Relaxed surfaces of Cu2TiTe3 (C2/m)

Miller indices refer to the conventional cell with roughly a = 19.7 Å, b = 4.0 Å, c = 7.1 Å, beta = 95.9°. A slab's termination, or an adsorbate's site, needn't be the most stable one. Unless it was free, the lattice is the bulk crystal's, which may come from another functional.

A (001) slab (8 Cu, 12 Te and 4 Ti atoms), relaxed in RPBE:
24
Lattice="4.0656 0 0 2.0328 10.201 0 0 0 31.6787" pbc="T T F"
Te 2.033 8.4 7.147
Ti 4.066 7.907 8.974
Cu 2.033 9.74 9.321
Te 2.033 6.179 10.197
Te 4.066 9.886 10.842
Cu 4.066 7.349 11.698
Cu 2.033 6.041 12.81
Te 2.033 3.444 13.223
Te 4.066 6.943 14.337
Te 4.066 0.153 14.615
Cu 4.066 2.874 14.748
Ti 2.033 4.99 15.404
Ti 4.066 9.372 16.274
Cu 4.066 1.287 16.93
Te 4.066 4.008 17.064
Te 2.033 7.419 17.342
Te 2.033 0.716 18.455
Cu 4.066 8.32 18.869
Cu 2.033 7.013 19.981
Te 2.033 4.476 20.836
Te 4.066 8.183 21.482
Cu 4.066 4.622 22.358
Ti 2.033 6.455 22.705
Te 4.066 5.962 24.532

A (001) slab with OH added as an adsorbate (16 Cu, 1 H, 1 O, 24 Te and 8 Ti atoms), relaxed in RPBE with the first 24 atoms held:
50
Lattice="8.1312 0 0 2.0328 10.201 0 0 0 31.6787" pbc="T T F"
Te 2.033 8.4 5.897
Te 6.098 8.4 5.897
Ti 4.066 7.907 7.724
Ti 8.131 7.907 7.724
Cu 2.033 9.74 8.071
Cu 6.098 9.74 8.071
Te 2.033 6.179 8.947
Te 6.098 6.179 8.947
Te 4.066 9.886 9.592
Te 8.131 9.886 9.592
Cu 4.066 7.349 10.448
Cu 8.131 7.349 10.448
Cu 2.033 6.041 11.56
Cu 6.098 6.041 11.56
Te 2.033 3.444 11.973
Te 6.098 3.444 11.973
Te 4.066 6.943 13.087
Te 8.131 6.943 13.087
Te 4.066 0.153 13.365
Te 8.131 0.153 13.365
Cu 4.066 2.874 13.498
Cu 8.131 2.874 13.498
Ti 2.033 4.99 14.154
Ti 6.098 4.99 14.154
Ti 4.054 9.355 15.017
Ti 8.143 9.354 15.017
Cu 4.066 1.275 15.682
Cu 8.131 1.28 15.683
Te 4.065 3.999 15.811
Te 8.132 3.999 15.812
Te 2.032 7.408 16.124
Te 6.098 7.391 16.073
Te 2.034 0.694 17.202
Te 6.098 0.689 17.202
Cu 4.062 8.278 17.604
Cu 8.134 8.275 17.608
Cu 6.103 6.978 18.714
Cu 2.03 7.109 18.962
Te 2.032 4.539 19.468
Te 6.092 4.452 19.493
Te 4.192 8.207 20.196
Te 8.007 8.207 20.204
Cu 4.009 4.587 20.998
Cu 8.179 4.585 20.99
Ti 6.093 6.34 21.445
Ti 2.026 6.714 21.779
H 2.125 9.251 22.486
O 2.032 8.302 22.656
Te 4.156 5.627 23.281
Te 8.038 5.626 23.276

A (001) slab with O2H added as an adsorbate (16 Cu, 1 H, 2 O, 24 Te and 8 Ti atoms), relaxed in RPBE with the first 24 atoms held:
51
Lattice="8.1312 0 0 2.0328 10.201 0 0 0 31.6787" pbc="T T F"
Te 2.033 8.4 5.897
Te 6.098 8.4 5.897
Ti 4.066 7.907 7.724
Ti 8.131 7.907 7.724
Cu 2.033 9.74 8.071
Cu 6.098 9.74 8.071
Te 2.033 6.179 8.947
Te 6.098 6.179 8.947
Te 4.066 9.886 9.592
Te 8.131 9.886 9.592
Cu 4.066 7.349 10.448
Cu 8.131 7.349 10.448
Cu 2.033 6.041 11.56
Cu 6.098 6.041 11.56
Te 2.033 3.444 11.973
Te 6.098 3.444 11.973
Te 4.066 6.943 13.087
Te 8.131 6.943 13.087
Te 4.066 0.153 13.365
Te 8.131 0.153 13.365
Cu 4.066 2.874 13.498
Cu 8.131 2.874 13.498
Ti 2.033 4.99 14.154
Ti 6.098 4.99 14.154
Ti 4.056 9.358 15.018
Ti 8.142 9.355 15.017
Cu 4.065 1.275 15.682
Cu 8.132 1.279 15.683
Te 4.064 3.999 15.812
Te 8.132 3.999 15.812
Te 2.034 7.409 16.121
Te 6.097 7.391 16.073
Te 2.034 0.697 17.204
Te 6.097 0.693 17.202
Cu 4.068 8.285 17.606
Cu 8.125 8.282 17.6
Cu 6.065 6.962 18.715
Cu 2.048 7.104 18.914
Te 6.099 4.441 19.502
Te 2.016 4.55 19.506
Te 4.178 8.207 20.207
Te 8.014 8.169 20.188
Cu 4.018 4.545 21.007
Cu 8.163 4.583 21.032
Ti 6.066 6.328 21.463
Ti 2.038 6.726 21.745
H 9.169 9.772 22.011
O 2.005 8.29 22.648
O 9.831 9.67 22.741
Te 4.126 5.612 23.283
Te 8.008 5.667 23.291

A (001) slab with O2H added as an adsorbate (16 Cu, 1 H, 2 O, 24 Te and 8 Ti atoms), relaxed in RPBE with the first 24 atoms held:
51
Lattice="8.1312 0 0 2.0328 10.201 0 0 0 31.6787" pbc="T T F"
Te 2.033 8.4 5.897
Te 6.098 8.4 5.897
Ti 4.066 7.907 7.724
Ti 8.131 7.907 7.724
Cu 2.033 9.74 8.071
Cu 6.098 9.74 8.071
Te 2.033 6.179 8.947
Te 6.098 6.179 8.947
Te 4.066 9.886 9.592
Te 8.131 9.886 9.592
Cu 4.066 7.349 10.448
Cu 8.131 7.349 10.448
Cu 2.033 6.041 11.56
Cu 6.098 6.041 11.56
Te 2.033 3.444 11.973
Te 6.098 3.444 11.973
Te 4.066 6.943 13.087
Te 8.131 6.943 13.087
Te 4.066 0.153 13.365
Te 8.131 0.153 13.365
Cu 4.066 2.874 13.498
Cu 8.131 2.874 13.498
Ti 2.033 4.99 14.154
Ti 6.098 4.99 14.154
Ti 4.046 9.351 15.021
Ti 8.152 9.353 15.023
Cu 4.065 1.276 15.677
Cu 8.13 1.287 15.676
Te 4.066 4 15.811
Te 8.131 4.002 15.812
Te 2.035 7.406 16.104
Te 6.099 7.401 16.101
Te 2.03 0.701 17.194
Te 6.1 0.706 17.197
Cu 4.014 8.286 17.62
Cu 8.189 8.285 17.616
Cu 6.092 6.996 18.714
Te 2.067 4.323 19.258
Cu 2.044 6.913 19.301
Te 6.16 4.587 19.739
Te 4.168 8.349 20.223
Te 8.036 8.353 20.21
Cu 3.782 5.063 20.922
Cu 8.522 5.245 20.89
Ti 6.092 6.581 21.502
Ti 2.021 7.479 22.094
O 9.688 9.25 22.493
Te 4.111 5.96 23.289
Te 8.132 6.039 23.302
H 3.324 9.437 23.33
O 2.524 8.941 23.613

A (001) slab (16 Cu, 24 Te and 8 Ti atoms), relaxed in RPBE with the first 24 atoms held:
48
Lattice="8.1312 0 0 2.0328 10.201 0 0 0 31.6787" pbc="T T F"
Te 2.033 8.4 5.897
Te 6.098 8.4 5.897
Ti 4.066 7.907 7.724
Ti 8.131 7.907 7.724
Cu 2.033 9.74 8.071
Cu 6.098 9.74 8.071
Te 2.033 6.179 8.947
Te 6.098 6.179 8.947
Te 4.066 9.886 9.592
Te 8.131 9.886 9.592
Cu 4.066 7.349 10.448
Cu 8.131 7.349 10.448
Cu 2.033 6.041 11.56
Cu 6.098 6.041 11.56
Te 2.033 3.444 11.973
Te 6.098 3.444 11.973
Te 4.066 6.943 13.087
Te 8.131 6.943 13.087
Te 4.066 0.153 13.365
Te 8.131 0.153 13.365
Cu 4.066 2.874 13.498
Cu 8.131 2.874 13.498
Ti 2.033 4.99 14.154
Ti 6.098 4.99 14.154
Ti 4.065 9.37 15.024
Ti 8.131 9.369 15.023
Cu 4.065 1.284 15.681
Cu 8.131 1.284 15.681
Te 4.066 4.005 15.814
Te 8.131 4.005 15.814
Te 2.032 7.417 16.089
Te 6.097 7.416 16.09
Te 2.032 0.711 17.207
Te 6.098 0.712 17.206
Cu 4.064 8.315 17.621
Cu 8.129 8.317 17.62
Cu 2.029 7 18.726
Cu 6.096 6.999 18.727
Te 2.027 4.459 19.568
Te 6.093 4.459 19.567
Te 4.061 8.161 20.233
Te 8.126 8.161 20.231
Cu 4.059 4.599 21.09
Cu 8.125 4.598 21.09
Ti 2.027 6.427 21.447
Ti 6.092 6.426 21.448
Te 4.059 5.924 23.272
Te 8.125 5.927 23.272
